Relaxed surfaces of Ni9SiTe2 (I4/mmm)

Miller indices refer to the conventional cell with roughly a = 3.8 Å, c = 20.6 Å. A slab's termination, or an adsorbate's site, needn't be the most stable one. Unless it was free, the lattice is the bulk crystal's, which may come from another functional.

A (001) slab (36 Ni, 4 Si and 8 Te atoms), relaxed in r2SCAN with the first 28 atoms held:
48
Lattice="5.2868 0 0 0 5.2868 0 0 0 35.0246" pbc="T T F"
Ni 1.322 1.322 12.712
Ni 3.965 1.322 12.712
Ni 1.322 3.965 12.712
Ni 3.965 3.965 12.712
Ni 0 0 14.191
Si 2.643 0 14.191
Si 0 2.643 14.191
Ni 2.643 2.643 14.191
Ni 1.322 1.322 15.67
Ni 3.965 1.322 15.67
Ni 1.322 3.965 15.67
Ni 3.965 3.965 15.67
Ni 2.643 0 17.46
Ni 0 2.643 17.46
Te 0 0 17.565
Te 2.643 2.643 17.565
Ni 1.322 1.322 19.356
Ni 3.965 1.322 19.356
Ni 1.322 3.965 19.356
Ni 3.965 3.965 19.356
Te 2.643 0 21.147
Te 0 2.643 21.147
Ni 0 0 21.253
Ni 2.643 2.643 21.253
Ni 1.322 1.322 23.042
Ni 3.965 1.322 23.042
Ni 1.322 3.965 23.042
Ni 3.965 3.965 23.042
Te 2.643 0 7.429
Ni 0 0 7.578
Ni 1.27 1.38 9.063
Ni 4.017 1.38 9.063
Ni 1.27 3.906 9.063
Ni 4.017 3.906 9.063
Te 2.643 2.643 10.829
Te 0 0 10.89
Ni 2.643 0 10.893
Ni 0 2.643 10.864
Si 0 0 24.521
Ni 2.643 0 24.548
Ni 0 2.643 24.528
Si 2.643 2.643 24.573
Ni 1.322 1.289 25.999
Ni 3.965 1.289 25.999
Ni 1.322 3.998 25.999
Ni 3.965 3.998 25.999
Ni 2.643 2.643 27.467
Te 0 2.643 27.749

A (102) slab (54 Ni, 6 Si and 12 Te atoms), relaxed in r2SCAN:
72
Lattice="3.7383 0 0 0 21.9704 0 0 0 24.3387" pbc="T T F"
Te 1.869 11.101 6.818
Te 0 1.759 7.097
Ni 0 12.55 7.617
Ni 0 18.795 7.647
Ni 0 7.425 7.748
Ni 1.869 3.308 7.839
Ni 1.869 8.879 8.005
Si 1.869 20.001 8.119
Te 0 16.275 8.157
Ni 0 21.245 8.412
Ni 0 5.158 8.463
Ni 0 10.378 8.591
Ni 1.869 0.925 8.734
Ni 1.869 12.216 9.122
Ni 1.869 17.86 9.102
Ni 1.869 6.828 9.172
Ni 0 2.732 9.483
Ni 0 13.769 9.597
Ni 1.869 15.286 9.566
Si 0 8.403 9.723
Ni 0 19.276 9.918
Te 1.869 4.493 10.014
Ni 1.869 9.932 10.18
Ni 1.869 20.812 10.314
Te 0 0.564 10.669
Ni 0 11.626 10.687
Ni 0 17.02 10.67
Ni 0 6.388 10.864
Ni 1.869 13.31 11.239
Ni 1.869 2.236 11.306
Si 1.869 18.658 11.334
Ni 1.869 7.829 11.442
Ni 0 3.95 11.716
Ni 0 9.327 11.876
Te 0 14.901 11.891
Ni 0 20.363 12.014
Ni 1.869 5.596 12.324
Te 1.869 11.058 12.447
Ni 1.869 16.632 12.463
Ni 1.869 0.038 12.623
Ni 0 18.13 12.896
Ni 0 1.752 13.032
Si 0 7.301 13.005
Ni 0 12.648 13.1
Ni 1.869 19.571 13.475
Te 1.869 3.425 13.669
Ni 1.869 8.939 13.669
Ni 1.869 14.333 13.652
Ni 0 5.147 14.025
Ni 0 16.027 14.159
Te 0 21.465 14.325
Ni 1.869 6.683 14.421
Si 1.869 17.556 14.616
Ni 1.869 12.19 14.742
Ni 0 10.673 14.773
Ni 1.869 1.256 14.856
Ni 0 8.099 15.237
Ni 0 13.743 15.217
Ni 0 19.13 15.167
Ni 0 3.063 15.605
Ni 1.869 15.581 15.748
Ni 1.869 4.714 15.927
Ni 1.869 20.801 15.875
Si 0 5.958 16.22
Te 1.869 9.684 16.181
Ni 0 17.08 16.334
Ni 0 0.681 16.499
Ni 1.869 18.533 16.591
Ni 1.869 7.164 16.692
Ni 1.869 13.409 16.722
Te 1.869 2.229 17.242
Te 0 14.858 17.521

A (110) slab (36 Ni, 4 Si and 8 Te atoms), relaxed in r2SCAN with the first 18 atoms held:
48
Lattice="5.2868 0 0 -2.6434 10.3296 0 0 0 24.8335" pbc="T T F"
Si 0 0 11.095
Ni 2.643 0 11.095
Ni 0 3.268 11.095
Te 2.643 3.374 11.095
Te 0 6.956 11.095
Ni 2.643 7.061 11.095
Ni 1.322 1.479 12.417
Ni 3.965 1.479 12.417
Ni -1.322 5.165 12.417
Ni 1.322 5.165 12.417
Ni -1.322 8.851 12.417
Ni 1.322 8.851 12.417
Ni 0 0 13.738
Si 2.643 0 13.738
Ni 2.643 3.268 13.738
Te 0 3.374 13.738
Te 2.643 6.956 13.738
Ni 0 7.061 13.738
Te -1.666 8.552 7.22
Te 1.239 5.069 7.356
Ni 1.559 1.383 7.548
Ni 5.086 0.084 8.491
Ni 2.617 3.296 8.536
Ni -0.121 6.906 8.499
Ni 0.003 3.268 8.624
Ni 2.536 6.841 8.618
Si 2.804 0.05 8.744
Ni 3.937 5.095 9.776
Ni 1.359 8.711 9.807
Ni -1.353 8.798 9.759
Ni 1.24 1.534 9.853
Ni 3.987 1.656 9.854
Ni 1.253 5.143 9.876
Ni 3.928 1.618 15.027
Ni -1.253 5.186 14.958
Ni 1.3 8.674 14.98
Ni -1.24 8.795 14.98
Ni 1.353 1.531 15.075
Ni 1.35 5.235 15.057
Si 2.482 10.28 16.089
Ni 2.751 3.488 16.215
Ni -0.003 7.062 16.209
Ni 0.121 3.424 16.335
Ni 2.67 7.033 16.297
Ni 0.201 10.245 16.342
Ni -1.559 8.947 17.285
Te -1.239 5.26 17.478
Te 1.666 1.778 17.613

A (116) slab (45 Ni, 5 Si and 10 Te atoms), relaxed in r2SCAN:
60
Lattice="5.2868 0 0 0 13.0226 0 0 0 22.9425" pbc="T T F"
Te 2.643 4.365 6.866
Te 2.643 8.86 7.065
Ni 0 4.331 7.244
Ni 0 0.072 7.262
Ni 1.368 2.046 7.332
Ni 3.919 2.046 7.332
Ni 1.304 6.545 7.321
Ni 3.983 6.545 7.321
Si 2.643 0.061 7.432
Ni 0 8.869 7.401
Ni 1.307 11.108 7.616
Ni 3.98 11.108 7.616
Ni 1.28 0.257 9.306
Ni 4.007 0.257 9.306
Ni 1.393 4.775 9.261
Ni 3.894 4.775 9.261
Te 0 7.07 9.346
Ni 2.643 2.482 9.425
Te 0 2.638 9.352
Ni 2.643 7.081 9.377
Ni 1.356 9.3 9.462
Ni 3.931 9.3 9.462
Si 0 11.29 9.526
Ni 2.643 11.298 9.575
Ni 0 5.519 11.44
Te 2.643 5.521 11.445
Ni 0 1.065 11.502
Te 2.643 1.062 11.498
Ni 1.316 3.292 11.471
Ni 3.971 3.292 11.471
Ni 1.31 7.755 11.484
Ni 3.977 7.755 11.484
Ni 0 9.803 11.471
Si 2.643 9.803 11.471
Ni 1.31 11.852 11.459
Ni 3.977 11.852 11.459
Si 0 8.316 13.416
Ni 2.643 8.309 13.368
Ni 2.643 4.102 13.517
Ni 1.356 10.306 13.48
Ni 3.931 10.306 13.48
Te 0 3.945 13.591
Ni 1.28 6.327 13.637
Ni 4.007 6.327 13.637
Te 0 12.536 13.597
Ni 2.643 12.526 13.565
Ni 1.393 1.808 13.681
Ni 3.894 1.808 13.681
Ni 1.307 8.499 15.327
Ni 3.98 8.499 15.327
Si 2.643 6.523 15.511
Ni 0 10.737 15.541
Ni 1.304 0.038 15.622
Ni 3.983 0.038 15.622
Ni 1.368 4.538 15.611
Ni 3.919 4.538 15.611
Ni 0 2.252 15.698
Ni 0 6.512 15.681
Te 2.643 10.747 15.877
Te 2.643 2.219 16.076

A (001) slab (18 Ni, 2 Si and 4 Te atoms), relaxed in r2SCAN with the first 10 atoms held:
24
Lattice="5.2868 0 0 0 5.2868 0 0 0 24.695" pbc="T T F"
Te 2.643 0 6.169
Ni 0 0 6.319
Ni 1.274 1.389 7.801
Ni 4.013 1.389 7.801
Ni 1.274 3.898 7.801
Ni 4.013 3.898 7.801
Te 0 0 9.568
Te 2.643 2.643 9.568
Ni 2.643 0 9.673
Ni 0 2.643 9.673
Ni 1.318 1.33 11.446
Ni 3.969 1.33 11.446
Ni 1.318 3.957 11.446
Ni 3.969 3.957 11.446
Si 2.643 0 12.925
Ni 2.643 2.643 12.946
Ni 0 0 12.956
Si 0 2.643 12.98
Ni 1.321 1.287 14.41
Ni 3.966 1.287 14.41
Ni 1.321 4 14.41
Ni 3.966 4 14.41
Ni 0 2.643 15.877
Te 2.643 2.643 16.159

A (001) slab (18 Ni, 2 Si and 4 Te atoms), relaxed in r2SCAN with the first 14 atoms held:
24
Lattice="5.2868 0 0 0 5.2868 0 0 0 24.695" pbc="T T F"
Te 2.643 2.643 6.045
Ni 0 2.643 6.312
Ni 1.313 1.293 7.794
Ni 3.974 1.293 7.794
Ni 1.313 3.994 7.794
Ni 3.974 3.994 7.794
Ni 0 0 9.254
Si 2.643 0 9.254
Si 0 2.643 9.254
Ni 2.643 2.643 9.254
Ni 1.322 1.322 10.733
Ni 3.965 1.322 10.733
Ni 1.322 3.965 10.733
Ni 3.965 3.965 10.733
Te 0 0 12.544
Ni 2.643 0 12.544
Ni 0 2.643 12.588
Te 2.643 2.643 12.624
Ni 1.272 1.376 14.381
Ni 4.015 1.376 14.381
Ni 1.272 3.911 14.381
Ni 4.015 3.911 14.381
Ni 0 0 15.867
Te 2.643 0 16.022

A (001) slab with H added as an adsorbate (1 H, 36 Ni, 4 Si and 8 Te atoms), relaxed in r2SCAN with the first 20 atoms held:
49
Lattice="5.2868 5.2868 0 -5.2868 5.2868 0 0 0 24.695" pbc="T T F"
Te -2.643 5.287 6.169
Te 2.643 5.287 6.169
Ni 0 0 6.319
Ni 0 5.287 6.319
Ni -1.274 1.389 7.801
Ni 1.274 1.389 7.801
Ni -1.274 3.898 7.801
Ni 1.274 3.898 7.801
Ni -1.274 6.676 7.801
Ni 1.274 6.676 7.801
Ni -1.274 9.184 7.801
Ni 1.274 9.184 7.801
Te 0 0 9.568
Te -2.643 2.643 9.568
Te 2.643 2.643 9.568
Te 0 5.287 9.568
Ni 0 2.643 9.673
Ni -2.643 5.287 9.673
Ni 2.643 5.287 9.673
Ni 0 7.93 9.673
Ni -1.315 6.603 11.346
Ni 1.315 6.603 11.346
Ni -1.32 1.324 11.363
Ni 1.32 1.324 11.363
Ni -1.32 3.942 11.582
Ni 1.32 3.942 11.582
Ni -1.319 9.238 11.554
Ni 1.319 9.238 11.554
Si -2.645 5.373 12.947
Si 2.645 5.373 12.947
Ni 0 0.124 12.979
Si 0 2.525 12.99
Ni 0 5.447 12.976
Ni -2.607 7.748 12.974
Ni 2.607 7.748 12.974
Si 0 7.843 12.988
Ni -3.957 3.99 14.313
Ni -1.334 3.972 14.261
Ni 1.334 3.972 14.261
Ni 3.957 3.99 14.313
Ni -3.976 6.564 14.565
Ni -1.318 6.552 14.613
Ni 1.318 6.552 14.613
Ni 3.976 6.564 14.565
H 0 6.463 15.686
Ni 0 2.797 15.88
Ni 0 8.089 15.945
Te -2.609 2.805 16.177
Te 2.609 2.805 16.177

A (001) slab with H added as an adsorbate (1 H, 36 Ni, 4 Si and 8 Te atoms), relaxed in r2SCAN with the first 28 atoms held:
49
Lattice="5.2868 5.2868 0 -5.2868 5.2868 0 0 0 24.695" pbc="T T F"
Te -2.643 2.643 6.045
Te 2.643 2.643 6.045
Ni 0 2.643 6.312
Ni 0 7.93 6.312
Ni -3.974 3.994 7.794
Ni -1.313 3.994 7.794
Ni 1.313 3.994 7.794
Ni 3.974 3.994 7.794
Ni -3.974 6.58 7.794
Ni -1.313 6.58 7.794
Ni 1.313 6.58 7.794
Ni 3.974 6.58 7.794
Ni 0 0 9.254
Ni -2.643 2.643 9.254
Si 0 2.643 9.254
Ni 2.643 2.643 9.254
Si -2.643 5.287 9.254
Ni 0 5.287 9.254
Si 2.643 5.287 9.254
Si 0 7.93 9.254
Ni -1.322 1.322 10.733
Ni 1.322 1.322 10.733
Ni -3.965 3.965 10.733
Ni -1.322 3.965 10.733
Ni 1.322 3.965 10.733
Ni 3.965 3.965 10.733
Ni -1.322 6.608 10.733
Ni 1.322 6.608 10.733
Te 0 5.29 12.533
Te 0 10.568 12.545
Ni 0 2.621 12.584
Ni -2.667 5.304 12.563
Ni 2.667 5.304 12.563
Te -2.642 7.925 12.618
Ni 0 7.922 12.606
Te 2.642 7.925 12.618
Ni -1.277 3.921 14.346
Ni 1.277 3.921 14.346
Ni -1.307 1.376 14.425
Ni 1.307 1.376 14.425
Ni -1.276 6.654 14.398
Ni 1.276 6.654 14.397
Ni -1.275 9.188 14.387
Ni 1.275 9.188 14.387
H 0 1.543 15.457
Ni 0 5.265 15.865
Ni 0 10.536 15.926
Te -2.614 5.232 16.044
Te 2.614 5.232 16.044

A (001) slab with H added as an adsorbate (1 H, 36 Ni, 4 Si and 8 Te atoms), relaxed in r2SCAN with the first 20 atoms held:
49
Lattice="5.2868 5.2868 0 -5.2868 5.2868 0 0 0 24.695" pbc="T T F"
Te -2.643 5.287 6.169
Te 2.643 5.287 6.169
Ni 0 0 6.319
Ni 0 5.287 6.319
Ni -1.274 1.389 7.801
Ni 1.274 1.389 7.801
Ni -1.274 3.898 7.801
Ni 1.274 3.898 7.801
Ni -1.274 6.676 7.801
Ni 1.274 6.676 7.801
Ni -1.274 9.184 7.801
Ni 1.274 9.184 7.801
Te 0 0 9.568
Te -2.643 2.643 9.568
Te 2.643 2.643 9.568
Te 0 5.287 9.568
Ni 0 2.643 9.673
Ni -2.643 5.287 9.673
Ni 2.643 5.287 9.673
Ni 0 7.93 9.673
Ni -1.323 3.958 11.444
Ni 1.323 3.958 11.444
Ni -1.323 6.615 11.444
Ni 1.323 6.615 11.444
Ni -1.318 1.333 11.45
Ni 1.318 1.333 11.45
Ni -1.318 9.24 11.45
Ni 1.318 9.24 11.45
Si -2.647 5.287 12.926
Si 2.647 5.287 12.926
Ni 0 0 12.953
Ni -2.643 2.643 12.959
Ni 2.643 2.643 12.959
Si 0 2.664 12.969
Ni 0 5.287 12.954
Si 0 7.91 12.969
Ni -3.976 3.995 14.438
Ni -1.326 4.006 14.413
Ni 1.326 4.006 14.413
Ni 3.976 3.995 14.438
Ni -3.976 6.578 14.438
Ni -1.326 6.568 14.413
Ni 1.326 6.568 14.413
Ni 3.976 6.578 14.438
H 0 0 14.757
Ni 0 2.697 15.899
Ni 0 7.877 15.899
Te -2.643 2.643 16.168
Te 2.643 2.643 16.168

A (001) slab with CO added as an adsorbate (1 C, 36 Ni, 1 O, 4 Si and 8 Te atoms), relaxed in r2SCAN with the first 20 atoms held:
50
Lattice="5.2868 5.2868 0 -5.2868 5.2868 0 0 0 24.695" pbc="T T F"
Te -2.643 5.287 6.169
Te 2.643 5.287 6.169
Ni 0 0 6.319
Ni 0 5.287 6.319
Ni -1.274 1.389 7.801
Ni 1.274 1.389 7.801
Ni -1.274 3.898 7.801
Ni 1.274 3.898 7.801
Ni -1.274 6.676 7.801
Ni 1.274 6.676 7.801
Ni -1.274 9.184 7.801
Ni 1.274 9.184 7.801
Te 0 0 9.568
Te -2.643 2.643 9.568
Te 2.643 2.643 9.568
Te 0 5.287 9.568
Ni 0 2.643 9.673
Ni -2.643 5.287 9.673
Ni 2.643 5.287 9.673
Ni 0 7.93 9.673
Ni -1.327 1.333 11.341
Ni 1.327 1.333 11.341
Ni -1.319 6.601 11.373
Ni 1.319 6.601 11.373
Ni -1.317 3.942 11.58
Ni 1.317 3.942 11.58
Ni -1.332 9.198 11.574
Ni 1.332 9.198 11.574
Ni 0 0.16 12.889
Si -2.643 5.37 12.934
Si 2.643 5.37 12.934
Si 0 2.567 13.015
Ni 0 5.411 13.009
Ni -2.682 7.716 13.025
Ni 2.682 7.716 13.025
Si 0 7.783 12.99
Ni -3.986 3.991 14.268
Ni -1.366 4.006 14.316
Ni 1.366 4.006 14.316
Ni 3.986 3.991 14.268
Ni -1.294 6.572 14.617
Ni 1.294 6.572 14.617
Ni -4.034 6.436 14.66
Ni 4.034 6.436 14.66
C 0 10.415 15.452
Ni 0 2.832 15.864
Ni 0 8.175 15.997
Te -2.593 2.702 16.171
Te 2.593 2.702 16.171
O 0 10.053 16.65

A (001) slab with CO added as an adsorbate (1 C, 36 Ni, 1 O, 4 Si and 8 Te atoms), relaxed in r2SCAN with the first 28 atoms held:
50
Lattice="5.2868 5.2868 0 -5.2868 5.2868 0 0 0 24.695" pbc="T T F"
Te -2.643 2.643 6.045
Te 2.643 2.643 6.045
Ni 0 2.643 6.312
Ni 0 7.93 6.312
Ni -3.974 3.994 7.794
Ni -1.313 3.994 7.794
Ni 1.313 3.994 7.794
Ni 3.974 3.994 7.794
Ni -3.974 6.58 7.794
Ni -1.313 6.58 7.794
Ni 1.313 6.58 7.794
Ni 3.974 6.58 7.794
Ni 0 0 9.254
Ni -2.643 2.643 9.254
Si 0 2.643 9.254
Ni 2.643 2.643 9.254
Si -2.643 5.287 9.254
Ni 0 5.287 9.254
Si 2.643 5.287 9.254
Si 0 7.93 9.254
Ni -1.322 1.322 10.733
Ni 1.322 1.322 10.733
Ni -3.965 3.965 10.733
Ni -1.322 3.965 10.733
Ni 1.322 3.965 10.733
Ni 3.965 3.965 10.733
Ni -1.322 6.608 10.733
Ni 1.322 6.608 10.733
Te 0 0.015 12.55
Te 0 5.252 12.533
Ni 0 7.958 12.504
Te -2.616 2.662 12.614
Te 2.616 2.662 12.614
Ni -2.678 5.24 12.597
Ni 2.678 5.241 12.596
Ni 0 2.648 12.657
Ni -1.291 6.655 14.293
Ni 1.291 6.655 14.293
Ni -1.299 1.388 14.407
Ni 1.299 1.388 14.407
Ni -1.27 3.953 14.462
Ni 1.27 3.953 14.462
Ni -1.213 9.1 14.532
Ni 1.213 9.1 14.532
C 0 7.797 15.371
Ni 0 0.096 15.923
Ni 0 5.531 15.98
Te -2.673 5.282 16.056
Te 2.673 5.283 16.056
O -0.001 7.456 16.58

A (001) slab with CO added as an adsorbate (1 C, 36 Ni, 1 O, 4 Si and 8 Te atoms), relaxed in r2SCAN with the first 28 atoms held:
50
Lattice="5.2868 5.2868 0 -5.2868 5.2868 0 0 0 24.695" pbc="T T F"
Te -2.643 2.643 6.045
Te 2.643 2.643 6.045
Ni 0 2.643 6.312
Ni 0 7.93 6.312
Ni -3.974 3.994 7.794
Ni -1.313 3.994 7.794
Ni 1.313 3.994 7.794
Ni 3.974 3.994 7.794
Ni -3.974 6.58 7.794
Ni -1.313 6.58 7.794
Ni 1.313 6.58 7.794
Ni 3.974 6.58 7.794
Ni 0 0 9.254
Ni -2.643 2.643 9.254
Si 0 2.643 9.254
Ni 2.643 2.643 9.254
Si -2.643 5.287 9.254
Ni 0 5.287 9.254
Si 2.643 5.287 9.254
Si 0 7.93 9.254
Ni -1.322 1.322 10.733
Ni 1.322 1.322 10.733
Ni -3.965 3.965 10.733
Ni -1.322 3.965 10.733
Ni 1.322 3.965 10.733
Ni 3.965 3.965 10.733
Ni -1.322 6.608 10.733
Ni 1.322 6.608 10.733
Ni 0 2.643 12.518
Te 0 5.303 12.539
Te 0 10.557 12.539
Ni -2.643 5.287 12.577
Ni 2.643 5.287 12.577
Te -2.632 7.93 12.624
Ni 0 7.93 12.634
Te 2.632 7.93 12.624
Ni -1.238 1.411 14.437
Ni 1.238 1.411 14.437
Ni -1.238 3.876 14.437
Ni 1.238 3.876 14.437
Ni -1.293 6.646 14.405
Ni 1.293 6.646 14.405
Ni -1.293 9.214 14.405
Ni 1.293 9.214 14.405
C 0 2.643 15.442
Ni 0 5.321 15.929
Ni 0 10.539 15.929
Te -2.643 5.287 16.054
Te 2.643 5.287 16.054
O 0 2.643 16.666

A (001) slab with CO added as an adsorbate (1 C, 36 Ni, 1 O, 4 Si and 8 Te atoms), relaxed in r2SCAN with the first 28 atoms held:
50
Lattice="5.2868 5.2868 0 -5.2868 5.2868 0 0 0 24.695" pbc="T T F"
Te -2.643 2.643 6.045
Te 2.643 2.643 6.045
Ni 0 2.643 6.312
Ni 0 7.93 6.312
Ni -3.974 3.994 7.794
Ni -1.313 3.994 7.794
Ni 1.313 3.994 7.794
Ni 3.974 3.994 7.794
Ni -3.974 6.58 7.794
Ni -1.313 6.58 7.794
Ni 1.313 6.58 7.794
Ni 3.974 6.58 7.794
Ni 0 0 9.254
Ni -2.643 2.643 9.254
Si 0 2.643 9.254
Ni 2.643 2.643 9.254
Si -2.643 5.287 9.254
Ni 0 5.287 9.254
Si 2.643 5.287 9.254
Si 0 7.93 9.254
Ni -1.322 1.322 10.733
Ni 1.322 1.322 10.733
Ni -3.965 3.965 10.733
Ni -1.322 3.965 10.733
Ni 1.322 3.965 10.733
Ni 3.965 3.965 10.733
Ni -1.322 6.608 10.733
Ni 1.322 6.608 10.733
Te 0 0.008 12.536
Ni -2.647 5.27 12.544
Ni 2.647 5.27 12.544
Te -2.629 2.639 12.618
Te 2.629 2.639 12.618
Ni 0 2.656 12.602
Te 0 5.288 12.567
Ni 0 7.89 12.557
Ni -1.254 9.154 14.33
Ni 1.254 9.154 14.33
Ni -1.267 1.413 14.397
Ni 1.267 1.413 14.397
Ni -1.237 3.963 14.429
Ni 1.237 3.963 14.429
Ni -1.317 6.63 14.369
Ni 1.317 6.63 14.369
Ni 0 10.545 15.828
Te -2.72 5.211 16.007
Te 2.72 5.211 16.007
Ni 0 5.457 16.07
C 0 6.739 17.247
O 0 7.623 17.977
